Relaxed surfaces of ZnWN2 (R3m)

Miller indices refer to the conventional cell with roughly a = 2.9 Å, c = 16.2 Å. A slab's termination, or an adsorbate's site, needn't be the most stable one. Unless it was free, the lattice is the bulk crystal's, which may come from another functional.

A (0001) slab (12 N, 6 W and 6 Zn atoms), relaxed in r2SCAN with the first 10 atoms held:
24
Lattice="2.9057 0 0 0 5.0329 0 0 0 30.9487" pbc="T T F"
Zn 0 1.678 12.773
Zn 1.453 4.194 12.773
N 0 0 14.2
N 1.453 2.516 14.2
W 0 1.678 15.495
W 1.453 4.194 15.495
N 0 0 16.795
N 1.453 2.516 16.795
Zn 1.453 0.839 18.176
Zn 0 3.355 18.176
Zn 0 4.929 7.544
N 1.453 0.802 8.864
N 0 3.393 8.878
W 1.453 2.526 10.035
W 0 5.027 10.149
N 1.453 0.857 11.417
N 0 3.337 11.398
N 0 1.692 19.567
N 1.453 4.161 19.611
W 1.453 0.842 20.853
W 0 3.33 20.938
N 0 1.63 22.086
N 1.453 4.242 22.16
Zn 0 0.081 23.355

A (11-20) slab (16 N, 8 W and 8 Zn atoms), relaxed in r2SCAN with the first 16 atoms held:
32
Lattice="5.0329 0 0 1.6776 5.4029 0 0 0 24.9101" pbc="T T F"
N 3.355 1.411 10.276
W 5.033 2.705 10.276
N 3.355 4.006 10.276
Zn 1.678 5.386 10.276
N 0.839 1.411 11.729
W 2.516 2.705 11.729
N 5.872 4.006 11.729
Zn 4.194 5.386 11.729
N 3.355 1.411 13.181
W 5.033 2.705 13.181
N 3.355 4.006 13.181
Zn 1.678 5.386 13.181
N 0.839 1.411 14.634
W 2.516 2.705 14.634
N 5.872 4.006 14.634
Zn 4.194 5.386 14.634
N 4.353 0.834 6.404
Zn 2.178 4.876 6.671
N 3.529 3.819 7.292
W 4.726 2.292 7.486
Zn 4.758 5.401 7.951
N 0.895 1.413 8.813
N 5.897 3.935 8.775
W 2.54 2.728 8.932
W 5.056 2.728 15.978
N 3.411 1.413 16.097
N 3.381 3.935 16.135
Zn 2.241 5.401 16.959
W 2.209 2.292 17.424
N 6.046 3.819 17.619
Zn 4.695 4.876 18.239
N 1.837 0.834 18.506

A (0001) slab (6 N, 3 W and 3 Zn atoms), relaxed in r2SCAN with the first 4 atoms held:
12
Lattice="2.9057 0 0 -1.4529 2.5164 0 0 0 29.5683" pbc="T T F"
Zn 0 1.678 12.773
N 0 0 14.2
W 0 1.678 15.495
N 0 0 16.795
Zn 0 0 7.234
N 1.453 0.839 8.831
W 0 0 10.08
N 1.453 0.839 11.387
Zn 1.453 0.839 18.225
N 0 1.678 19.61
W 1.453 0.839 20.979
N 0 1.678 22.054

A (0 1 -1 11) slab (36 N, 18 W and 18 Zn atoms), relaxed in r2SCAN with the first 28 atoms held:
72
Lattice="5.8115 0 0 1.4529 10.6924 0 0 0 25.8804" pbc="T T F"
N 1.453 2.583 10.881
N 4.359 2.583 10.881
N 2.906 7.621 11.185
N 5.811 7.621 11.185
W 2.906 9.723 11.454
W 5.811 9.723 11.454
Zn 2.906 4.004 11.648
Zn 5.811 4.004 11.648
N 2.906 0.411 12.153
N 5.811 0.411 12.153
N 1.453 5.449 12.456
N 4.359 5.449 12.456
W 1.453 7.551 12.726
W 4.359 7.551 12.726
Zn 1.453 1.833 12.92
Zn 4.359 1.833 12.92
N 2.906 8.932 13.424
N 5.811 8.932 13.424
N 2.906 3.278 13.728
N 5.811 3.278 13.728
W 2.906 5.379 13.997
W 5.811 5.379 13.997
Zn 1.453 10.353 14.192
Zn 4.359 10.353 14.192
N 1.453 6.76 14.696
N 4.359 6.76 14.696
N 1.453 1.106 14.999
N 4.359 1.106 14.999
N 4.361 6.418 6.78
Zn 4.37 8.343 7.049
Zn 1.471 8.516 7.196
N 2.883 3.565 7.408
N 5.836 3.567 7.406
W 2.941 5.419 7.739
W 5.783 5.421 7.737
N 1.458 6.761 8.063
Zn 3.011 10.148 8.164
Zn 5.725 10.085 8.245
N 1.453 1.298 8.736
N 4.359 1.272 8.754
W 4.361 3.315 8.828
W 1.453 3.356 8.889
N 2.995 4.75 9.599
N 5.726 4.751 9.597
Zn 1.454 7.532 9.835
N 1.448 9.804 9.928
N 4.359 9.858 9.962
W 2.906 1.223 10.212
W 5.812 1.208 10.198
Zn 4.359 6.195 10.434
W 1.447 3.21 15.254
W 4.356 3.204 15.25
Zn 5.813 8.153 15.413
N 2.903 4.544 15.899
N 5.807 4.524 15.872
Zn 2.904 6.995 16.077
N 1.414 9.594 16.253
N 4.412 9.593 16.253
W 2.921 1.072 16.562
W 5.821 1.07 16.562
N 1.474 2.393 17.173
N 4.38 2.404 17.174
Zn 4.785 4.312 17.722
W 2.911 9.556 17.677
Zn 1.88 4.246 17.808
N 2.893 7.627 17.899
W 5.82 9.639 17.881
Zn 1.338 6.499 18.492
Zn 4.432 6.555 18.496
N 1.515 10.678 18.455
N 4.31 10.673 18.454
N 5.827 7.952 18.609

A (01-18) slab (28 N, 14 W and 14 Zn atoms), relaxed in r2SCAN with the first 22 atoms held:
56
Lattice="5.8115 0 0 0 8.6152 0 0 0 25.787" pbc="T T F"
N 1.453 6.233 11.112
N 4.359 6.233 11.112
W 1.453 8.352 11.068
W 4.359 8.352 11.068
N 0 1.205 11.555
N 2.906 1.205 11.555
Zn 1.453 2.725 12.104
Zn 4.359 2.725 12.104
W 0 6.392 12.646
W 2.906 6.392 12.646
N 0 4.273 12.69
N 2.906 4.273 12.69
N 1.453 7.861 13.133
N 4.359 7.861 13.133
Zn 0 0.764 13.683
Zn 2.906 0.764 13.683
W 1.453 4.432 14.225
W 4.359 4.432 14.225
N 1.453 2.313 14.268
N 4.359 2.313 14.268
N 0 5.9 14.712
N 2.906 5.9 14.712
Zn 0 0.553 7.02
N 2.905 4.982 7.734
N 1.407 1.716 7.946
N 4.404 1.718 7.946
Zn 0 7.041 8.02
W 1.39 3.683 8.106
W 4.422 3.685 8.105
N 0 5.134 8.274
Zn 2.907 6.792 8.337
W 2.907 1.686 9.42
W 5.811 1.72 9.527
N 2.91 8.241 9.541
N 5.808 8.279 9.599
N 1.489 3.216 10.001
N 4.323 3.218 10.001
Zn 0 5.098 10.306
Zn 2.905 4.75 10.597
Zn 4.359 7.384 15.198
N 2.928 0.332 15.764
N 5.789 0.332 15.764
W 0.003 2.494 15.808
W 2.903 2.494 15.809
Zn 1.453 6.252 16.077
N 1.453 3.894 16.259
N 4.359 3.914 16.277
W 1.453 0.3 17.111
Zn 4.359 5.533 17.245
W 4.359 0.516 17.323
N 1.453 7.179 17.781
N 4.359 7.35 17.761
N 0.081 1.665 17.863
N 2.824 1.665 17.863
Zn 1.453 3.114 18.44
Zn 1.453 5.479 18.688
